Relaxed surfaces of As7LiNa6Sc14S14 (R3)

Miller indices refer to the conventional cell with roughly a = 10.0 Å, c = 29.5 Å. A slab's termination, or an adsorbate's site, needn't be the most stable one. Unless it was free, the lattice is the bulk crystal's, which may come from another functional.

A (0001) slab (14 As, 2 Li, 12 Na, 28 S and 28 Sc atoms), relaxed in r2SCAN+rVV10 with the first 49 atoms held:
84
Lattice="9.9784 0 0 -4.9892 8.6416 0 0 0 34.6406" pbc="T T F"
As 4.276 0.821 12.455
As 0.713 2.048 12.452
As 7.13 3.292 12.455
As 3.562 4.528 12.455
As 0 5.761 12.451
As -3.572 7 12.452
As 2.859 8.235 12.452
Sc 2.141 0.405 14.082
Sc 8.557 1.651 14.082
Sc 4.989 2.881 14.079
Sc 1.425 4.11 14.073
Sc -2.142 5.353 14.073
Sc 4.27 6.585 14.082
Sc 0.717 7.82 14.073
S 0 0 15.48
S 6.42 1.239 15.474
S 2.852 2.462 15.474
S -0.703 3.736 15.5
S 5.695 4.94 15.474
S 2.105 6.165 15.5
S -1.402 7.382 15.5
Li 0 5.761 16.995
Na 4.288 0.812 17.32
Na 0.717 2.069 17.321
Na 7.131 3.307 17.32
Na 3.549 4.522 17.32
Na -3.555 6.986 17.321
Na 2.839 8.228 17.321
S 0 0 19.29
S 6.416 1.236 19.288
S 2.852 2.467 19.288
S -0.712 3.705 19.268
S 5.7 4.939 19.288
S 2.137 6.172 19.268
S -1.425 7.406 19.268
Sc 0 5.761 20.633
Sc 4.278 0.818 20.689
Sc 0.71 2.062 20.687
Sc 7.131 3.296 20.689
Sc 3.559 4.528 20.689
Sc -3.559 6.996 20.687
Sc 2.849 8.225 20.687
As 2.14 0.412 22.325
As 8.552 1.648 22.325
As 4.989 2.881 22.321
As 1.417 4.12 22.323
As -2.13 5.354 22.323
As 4.276 6.582 22.325
As 0.713 7.809 22.323
Na 6.573 1.034 7.779
Na 2.598 2.432 7.779
Na 5.797 5.175 7.779
S 4.989 2.881 9.28
S 2.146 0.418 9.427
S 8.543 1.65 9.427
S 1.435 4.109 9.443
S -2.148 5.344 9.443
S 4.278 6.574 9.427
S 0.713 7.83 9.443
Sc 0 0 10.73
Sc -0.712 3.707 10.744
Sc 2.135 6.171 10.744
Sc -1.423 7.405 10.744
Sc 6.427 1.222 10.858
Sc 2.834 2.464 10.858
Sc 5.707 4.955 10.858
Sc 0 0 23.927
Sc 6.437 1.223 23.9
Sc 2.83 2.455 23.9
Sc 5.701 4.963 23.9
Sc -0.694 3.76 23.977
Sc 2.08 6.161 23.977
Sc -1.386 7.363 23.977
S 0 5.761 25.338
S 4.327 0.844 25.358
S 0.728 2.053 25.384
S 7.084 3.326 25.358
S 3.556 4.472 25.358
S -3.575 6.985 25.384
S 2.847 8.245 25.384
Li 4.989 2.881 26.17
Na 2.246 0.388 26.817
Na 8.519 1.751 26.817
Na 4.203 6.502 26.817

A (0001) slab (14 As, 2 Li, 12 Na, 28 S and 28 Sc atoms), relaxed in r2SCAN+rVV10 with the first 49 atoms held:
84
Lattice="9.9784 0 0 -4.9892 8.6416 0 0 0 34.3166" pbc="T T F"
As 4.276 0.821 12.455
As 0.713 2.048 12.453
As 7.13 3.292 12.455
As 3.562 4.528 12.455
As 0 5.761 12.452
As -3.572 7 12.453
As 2.859 8.235 12.453
Sc 2.141 0.405 14.082
Sc 8.557 1.651 14.082
Sc 4.989 2.881 14.08
Sc 1.425 4.11 14.074
Sc -2.142 5.353 14.074
Sc 4.27 6.585 14.082
Sc 0.717 7.82 14.074
S 0 0 15.48
S 6.42 1.239 15.475
S 2.852 2.462 15.475
S -0.703 3.736 15.501
S 5.695 4.94 15.475
S 2.105 6.165 15.501
S -1.402 7.382 15.501
Li 0 5.761 16.996
Na 4.288 0.812 17.321
Na 0.717 2.069 17.321
Na 7.131 3.307 17.321
Na 3.549 4.522 17.321
Na -3.555 6.986 17.321
Na 2.839 8.228 17.321
S 0 0 19.29
S 6.416 1.236 19.289
S 2.852 2.467 19.289
S -0.712 3.705 19.268
S 5.7 4.939 19.289
S 2.137 6.172 19.268
S -1.425 7.406 19.268
Sc 0 5.761 20.634
Sc 4.278 0.818 20.689
Sc 0.71 2.062 20.688
Sc 7.131 3.296 20.689
Sc 3.559 4.528 20.689
Sc -3.559 6.996 20.688
Sc 2.849 8.225 20.688
As 2.14 0.412 22.326
As 8.552 1.648 22.326
As 4.989 2.881 22.322
As 1.417 4.12 22.323
As -2.13 5.354 22.323
As 4.276 6.582 22.326
As 0.713 7.809 22.323
Na 6.443 1.236 7.634
Na 2.838 2.443 7.634
Na -0.696 3.671 7.636
Na 5.686 4.962 7.634
Na 2.158 6.203 7.636
Na -1.462 7.409 7.636
S 2.166 0.416 9.39
S 8.535 1.667 9.39
S 4.989 2.881 9.392
S 1.427 4.113 9.381
S -2.141 5.349 9.381
S 4.267 6.558 9.39
S 0.714 7.821 9.381
Sc 0 0 10.736
Sc 6.424 1.24 10.861
Sc 2.851 2.458 10.861
Sc -0.714 3.694 10.862
Sc 5.692 4.943 10.861
Sc 2.147 6.176 10.862
Sc -1.433 7.413 10.862
Sc 0 0 24.138
Sc 6.436 1.208 24.078
Sc 2.818 2.464 24.078
Sc -0.707 3.706 24.142
Sc 5.714 4.969 24.078
Sc 2.133 6.176 24.142
Sc -1.426 7.401 24.142
S 0.716 2.064 25.346
S -3.559 6.989 25.346
S 2.843 8.229 25.346
S 4.289 0.866 25.375
S 7.084 3.282 25.375
S 3.594 4.494 25.375
S 0 5.761 25.354
Li 4.989 2.881 26.528

A (3-1-27) slab (28 As, 4 Li, 24 Na, 56 S and 56 Sc atoms), relaxed in r2SCAN+rVV10 with the first 84 atoms held:
168
Lattice="18.1592 0 0 1.0317 18.1299 0 0 0 23.2286" pbc="T T F"
Na 5.382 2.542 10.038
Na 8.123 5.135 10.035
Na 10.883 7.721 10.055
Na 16.348 12.886 10.052
Na 0.946 15.49 10.052
Na 3.669 18.064 10.053
Li 13.435 10.493 10.246
Sc 15.384 0.188 10.298
S 17.968 0.197 10.309
S 2.556 2.782 10.319
Sc 18.128 2.779 10.305
Sc 2.709 5.369 10.312
S 5.298 5.378 10.271
Sc 5.452 7.966 10.307
S 8.044 7.972 10.314
Sc 8.201 10.551 10.304
S 10.823 10.554 10.312
Sc 10.928 13.14 10.306
S 13.521 13.104 10.31
Sc 13.678 15.722 10.307
S 16.266 15.734 10.311
As 12.677 0.307 10.445
As 15.416 2.901 10.435
As 18.16 5.494 10.435
As 2.74 8.084 10.438
As 5.488 10.681 10.436
As 8.216 13.262 10.431
As 10.967 15.851 10.438
S 7.371 0.436 10.567
Sc 9.961 0.441 10.579
S 10.11 3.027 10.567
Sc 12.7 3.028 10.578
S 12.853 5.615 10.57
Sc 15.443 5.627 10.573
S 15.583 8.219 10.58
Sc 18.18 8.213 10.57
Sc 2.77 10.806 10.575
S 18.338 10.798 10.569
S 2.909 13.399 10.581
Sc 5.477 13.424 10.608
S 5.649 15.987 10.582
Sc 8.244 15.981 10.573
Na 8.139 2.384 12.638
Na 10.862 4.958 12.638
Na 13.606 7.566 12.623
Na 16.347 10.158 12.621
Na 0.948 12.745 12.64
Na 6.413 17.91 12.637
Li 3.5 15.517 12.831
Sc 18.121 0.035 12.891
Sc 2.711 2.616 12.892
S 5.3 2.628 12.896
Sc 5.45 5.212 12.884
S 8.033 5.221 12.894
Sc 8.194 7.803 12.89
S 10.78 7.806 12.904
Sc 10.934 10.393 12.897
S 13.523 10.402 12.856
Sc 13.677 12.989 12.892
S 16.268 12.996 12.899
S 0.889 15.578 12.898
Sc 16.425 15.575 12.889
S 3.586 18.128 12.896
As 15.409 0.156 13.017
As 18.16 2.745 13.023
As 2.742 5.331 13.03
As 5.481 7.925 13.02
As 8.226 10.518 13.02
As 10.964 13.108 13.023
As 13.713 15.704 13.021
S 10.102 0.293 13.167
Sc 12.67 0.318 13.193
S 12.842 2.881 13.167
Sc 15.437 2.875 13.159
S 15.595 5.46 13.153
Sc 18.185 5.465 13.164
Sc 2.766 8.052 13.163
S 18.335 8.051 13.152
S 2.918 10.639 13.155
Sc 5.509 10.651 13.158
S 5.648 13.243 13.165
Sc 8.245 13.237 13.156
S 8.403 15.822 13.154
Sc 10.995 15.83 13.16
Na 18.094 0.098 7.537
Na 2.743 2.702 7.528
Na 8.116 7.776 7.525
Na 10.891 10.432 7.547
Na 13.62 13.013 7.547
Na 16.373 15.621 7.541
S 15.224 0.37 7.674
As 9.928 0.474 7.718
S 17.971 2.972 7.678
As 12.665 3.074 7.723
S 2.555 5.565 7.686
As 15.397 5.684 7.725
S 5.264 8.124 7.684
As 18.119 8.266 7.72
S 8.019 10.714 7.682
As 2.722 10.856 7.72
S 10.763 13.31 7.679
As 5.461 13.437 7.726
S 13.513 15.896 7.686
As 8.208 16.019 7.721
Sc 15.342 2.99 7.848
Sc 8.146 13.34 7.848
Sc 10.892 15.927 7.849
Sc 12.604 0.39 7.855
S 4.651 0.565 7.926
Sc 18.065 5.581 7.851
Li 4.969 5.724 7.886
S 10.137 5.747 7.924
Sc 2.631 8.191 7.853
Sc 5.407 10.768 7.855
S 18.356 13.525 7.919
S 2.937 16.115 7.918
S 7.408 3.142 7.954
S 12.848 8.356 7.955
S 15.599 10.957 7.956
Sc 7.2 0.637 8.078
Sc 9.92 3.207 8.076
Sc 12.67 5.807 8.082
Sc 15.363 8.444 8.12
Sc 18.146 10.993 8.082
Sc 2.739 13.585 8.088
Sc 5.484 16.17 8.087
Li 10.522 2.592 15.192
Na 3.647 12.614 15.322
Na 6.405 15.213 15.319
Sc 5.484 2.441 15.378
Na 13.568 4.793 15.389
Sc 8.2 5.051 15.38
Na 16.316 7.424 15.355
Sc 10.958 7.615 15.381
Na 0.904 10.023 15.364
Sc 13.7 10.208 15.359
Sc 16.441 12.802 15.383
Sc 1.022 15.39 15.379
S 3.568 15.454 15.428
Na 9.186 17.803 15.396
Sc 3.771 17.984 15.377
S 8.049 2.521 15.533
S 10.733 5.055 15.533
S 16.222 10.276 15.542
Sc 15.456 0.106 15.611
Sc 18.205 2.691 15.615
Sc 2.783 5.287 15.62
S 13.478 7.682 15.551
Sc 5.528 7.881 15.613
Sc 8.27 10.474 15.613
S 0.811 12.872 15.574
Sc 11.013 13.058 15.612
Sc 13.756 15.655 15.614
S 6.306 18.061 15.573
S 12.904 0.072 15.717
As 2.764 2.575 15.706
S 15.644 2.668 15.706
As 5.493 5.164 15.707
S 18.38 5.257 15.713
S 2.962 7.848 15.712
As 8.239 7.758 15.722
As 10.981 10.338 15.707
S 5.703 10.438 15.706
As 13.72 12.93 15.709
S 8.445 13.029 15.709
As 16.468 15.524 15.705
S 11.188 15.615 15.708
As 1.053 18.111 15.724

A (3-1-24) slab (28 As, 4 Li, 24 Na, 56 S and 56 Sc atoms), relaxed in r2SCAN+rVV10 with the first 76 atoms held:
168
Lattice="11.4289 0 0 -2.7168 24.9215 0 0 0 25.7884" pbc="T T F"
Sc 8.353 1.07 10.87
Sc 9.602 4.635 10.876
Sc -0.583 8.191 10.875
Sc 0.66 11.76 10.869
Sc 1.903 15.313 10.867
Sc 3.152 18.88 10.871
Sc 4.347 22.452 10.893
As 10.808 2.215 11.209
As 0.623 5.772 11.216
As 1.866 9.334 11.206
As 3.112 12.898 11.205
As 4.353 16.457 11.208
As 5.601 20.026 11.206
As 6.838 23.572 11.201
Sc 3.062 6.918 11.54
Sc 4.307 10.48 11.547
Sc 6.793 17.607 11.548
Sc 8.046 21.166 11.547
Sc -2.15 24.72 11.546
Sc 1.821 3.354 11.55
Sc 5.549 14.041 11.553
S 7.804 15.252 11.938
S 2.834 0.975 11.984
S 4.065 4.572 11.977
S 5.301 8.131 11.974
S 6.551 11.69 11.985
S 9.041 18.821 11.98
S -1.106 22.392 11.986
Na 5.446 2.08 12.236
Na 6.698 5.66 12.236
Na 7.934 9.197 12.236
Na 9.177 12.773 12.219
Na -1.009 16.336 12.216
Na 0.249 19.903 12.239
Li 1.205 23.55 12.362
S 7.977 1.209 13.429
S 9.204 4.774 13.437
S 10.448 8.332 13.438
S 0.283 11.887 13.428
S 1.525 15.447 13.427
S 2.771 19.006 13.43
S 3.997 22.574 13.435
Sc 10.225 2.424 13.86
Sc -0.009 5.996 13.882
Sc 1.28 9.536 13.858
Sc 2.529 13.1 13.865
Sc 3.773 16.657 13.863
Sc 5.016 20.225 13.857
Sc 6.259 23.779 13.855
As 11.426 0.001 14.196
As 1.245 3.57 14.194
As 2.482 7.116 14.189
As 3.735 10.68 14.197
As 4.979 14.237 14.204
As 6.222 17.799 14.194
As 7.468 21.363 14.194
Sc 2.437 1.151 14.536
Sc 3.69 4.71 14.535
Sc 4.922 8.264 14.534
Sc 6.177 11.82 14.539
Sc 7.418 15.383 14.528
Sc 8.663 18.946 14.535
Sc -1.524 22.506 14.542
S 0.731 23.718 14.926
S 4.685 2.365 14.968
S 5.966 5.936 14.974
S 7.19 9.44 14.972
S 8.421 13.037 14.966
S -1.771 16.597 14.962
S -0.522 20.155 14.974
Na 7.322 3.447 15.228
Na 9.802 10.545 15.224
Na -0.375 14.126 15.225
Na 0.861 17.663 15.225
Na 2.104 21.239 15.208
Na 3.347 24.801 15.205
S 5.621 2.026 7.537
S 6.87 5.594 7.525
S 8.106 9.173 7.541
S 1.655 23.386 7.532
S 9.282 12.779 7.617
S -0.928 16.267 7.616
S 0.393 19.823 7.552
Sc 7.666 3.312 8.061
Sc 8.911 6.883 8.06
Sc 10.137 10.467 8.07
As 1.23 11.572 8.145
Sc -0.071 14.011 8.113
As 2.466 15.118 8.145
Sc 1.179 17.548 8.073
Sc 2.446 21.111 8.081
Sc 3.697 24.667 8.075
As 8.936 0.867 8.157
As 10.184 4.433 8.151
As -0.01 8.008 8.154
As 3.715 18.666 8.16
As 4.968 22.22 8.166
Li 8.352 15.064 8.269
Sc -0.179 2.06 8.657
Na 4.64 4.374 8.702
Sc 1.058 5.628 8.662
Na 5.875 7.938 8.682
Sc 2.3 9.194 8.654
Sc 3.563 12.758 8.654
Sc 4.799 16.298 8.66
Sc 6.041 19.842 8.657
Na -0.558 22.173 8.748
Sc 7.28 23.414 8.654
Na 3.408 0.799 8.755
Na 7.14 11.493 8.846
Na -1.804 18.603 8.85
S 2.085 3.267 9.002
S 3.323 6.834 8.985
S 4.567 10.396 8.993
S 5.845 13.969 8.98
S 7.071 17.467 8.979
S 8.305 21.064 9.002
S -1.88 24.626 8.996
S 7.377 3.415 10.576
S 8.621 6.975 10.572
S 9.861 10.535 10.581
S -0.304 14.09 10.618
S 0.922 17.659 10.584
S 2.143 21.232 10.598
S 3.385 24.778 10.594
Li 8.159 7.139 15.352
S 9.934 2.515 16.566
S -0.229 6.075 16.579
S 0.996 9.651 16.564
S 2.215 13.231 16.572
S 3.446 16.753 16.569
S 4.724 20.318 16.57
S 5.971 23.879 16.573
Sc 11.007 0.141 16.723
Sc 0.826 3.707 16.723
Sc 2.071 7.271 16.72
Sc 3.308 10.846 16.724
Sc 4.525 14.402 16.737
Sc 5.785 17.942 16.721
Sc 7.043 21.506 16.723
As 1.89 1.33 17.342
As 3.138 4.899 17.337
As 5.626 12.031 17.336
As -2.067 22.687 17.339
Sc 4.357 2.473 17.427
Sc 5.593 6.034 17.428
As 4.378 8.47 17.357
Sc 6.843 9.611 17.426
Sc 8.105 13.166 17.424
As 6.86 15.575 17.351
Sc 9.325 16.712 17.42
As 8.106 19.134 17.352
Sc -0.846 20.249 17.428
Sc 0.4 23.825 17.404
Li 1.041 15.614 17.752
Na 7.738 1.292 17.946
Na 8.991 4.855 17.863
S 7.758 7.285 17.884
Na 10.235 8.413 17.863
Na 3.776 22.644 17.939
S 5.235 0.16 17.995
S 6.479 3.735 18.022
S 8.97 10.861 18.023
Na 0.061 11.983 17.974
S -1.151 14.434 17.975
S 0.061 17.902 17.978
Na 2.537 19.066 17.965
S 1.272 21.515 18.004

A (2-1-16) slab (21 As, 3 Li, 18 Na, 42 S and 42 Sc atoms), relaxed in r2SCAN+rVV10 with the first 46 atoms held:
126
Lattice="15.1719 0 0 -6.5627 15.9887 0 0 0 25.3133" pbc="T T F"
S 8.041 5.969 10.846
Sc 9.276 8.254 10.836
Sc 2.48 0.58 11.027
S 3.722 2.889 11.035
Li 5.001 5.166 10.959
Na 4.282 8.862 11.231
As -5.459 14.228 11.181
S 7.117 9.596 11.334
Sc 8.34 11.88 11.342
Sc 1.536 4.186 11.53
S 2.797 6.451 11.527
As 0.166 1.842 11.676
Na 3.339 12.501 11.736
S 6.167 13.208 11.85
Sc 7.368 15.479 11.881
Sc 0.61 7.807 12.031
S 1.827 10.091 12.036
Na 8.97 0.107 12.234
As -0.764 5.469 12.184
Sc 13.028 3.119 12.342
S 11.793 0.836 12.351
Sc -0.336 11.426 12.524
S 0.883 13.704 12.537
Na 8.016 3.738 12.724
As -1.697 9.084 12.691
S 10.869 4.461 12.836
Sc 12.094 6.743 12.849
S 6.517 1.336 13.046
Sc -1.272 15.047 13.032
Na 7.075 7.358 13.224
As -2.641 12.703 13.183
S 9.929 8.078 13.337
Sc -4.014 10.358 13.348
Sc 4.354 2.675 13.54
S 5.566 4.962 13.502
As 2.983 0.337 13.685
Na 6.153 10.989 13.744
S 8.994 11.697 13.841
Sc -4.96 13.983 13.846
Sc 3.41 6.298 14.038
S 4.635 8.582 14.046
As 2.044 3.953 14.19
Sc 0.667 1.607 14.344
S 8.041 15.311 14.355
Sc 2.48 9.921 14.535
S 3.722 12.23 14.544
As 9.43 4.96 7.507
S -3.071 9.412 7.465
S 6.71 0.748 7.689
Sc 10.658 7.272 7.682
Li -2.075 11.528 7.738
Na -2.31 15.527 7.744
Sc 7.823 2.851 8.04
S -3.844 13.093 7.971
As 8.566 8.612 8.1
Sc 10.037 10.828 8.196
Na 3.382 3.046 8.267
S 1.793 0.728 8.478
Sc 7.211 6.29 8.541
As 7.766 12.168 8.548
S 5.861 4.195 8.61
S 5.123 7.703 8.742
Sc 9.167 14.437 8.668
Na 2.509 6.7 8.777
S 0.901 4.337 8.971
Sc 6.343 9.869 8.962
As 6.884 15.746 9.046
Sc -0.346 2.042 9.157
Na 1.561 10.395 9.303
S 4.257 11.228 9.288
Sc 5.51 13.41 9.446
As 12.541 3.354 9.535
S -0.014 7.935 9.472
Na 0.741 14.607 9.461
Sc -1.199 5.61 9.66
S 3.455 14.796 9.797
Sc 11.233 0.973 9.936
S -0.97 11.604 9.897
Sc -2.182 9.244 9.964
As 11.604 6.941 10.1
S 8.99 2.34 10.229
Sc 10.208 4.597 10.178
Na 6.053 1.664 10.272
Sc -3.127 12.948 10.502
S -1.941 15.214 10.546
As 10.673 10.6 10.696
Li 5.192 14.382 14.454
As 1.081 7.584 14.655
S 13.696 2.944 14.818
Sc -0.312 5.235 14.915
Na 10.846 2.234 15.078
S 2.773 15.819 15.108
As 0.148 11.213 15.216
Sc 1.523 13.582 15.204
Na 9.846 5.759 15.261
S -2.456 6.545 15.338
Sc 7.101 1.231 15.458
Sc -1.284 8.864 15.526
S 8.307 3.402 15.604
Sc -2.227 12.553 15.721
S -3.376 10.264 15.84
As -0.787 14.84 15.812
Sc 6.234 4.786 15.915
Na 9.005 9.334 15.884
S 7.469 6.968 16.09
Sc 3.456 0.143 16.223
As 4.876 2.439 16.303
S -4.286 13.849 16.327
Sc 5.399 8.341 16.406
Na 8.186 12.836 16.375
S 6.575 10.541 16.634
Sc 2.542 3.74 16.718
S 1.361 1.468 16.83
As 3.97 6.034 16.793
Na 13.8 0.471 16.903
Sc 4.467 11.933 16.893
S 5.79 14.073 16.864
Sc 1.624 7.343 17.193
As 3.166 9.576 17.248
S 0.445 5.077 17.35
Sc 3.843 15.432 17.354
Na 13.056 3.793 17.544
Sc 1.062 10.905 17.662
S 11.418 1.565 17.757
S -0.336 8.826 17.897
As 2.253 13.264 17.854
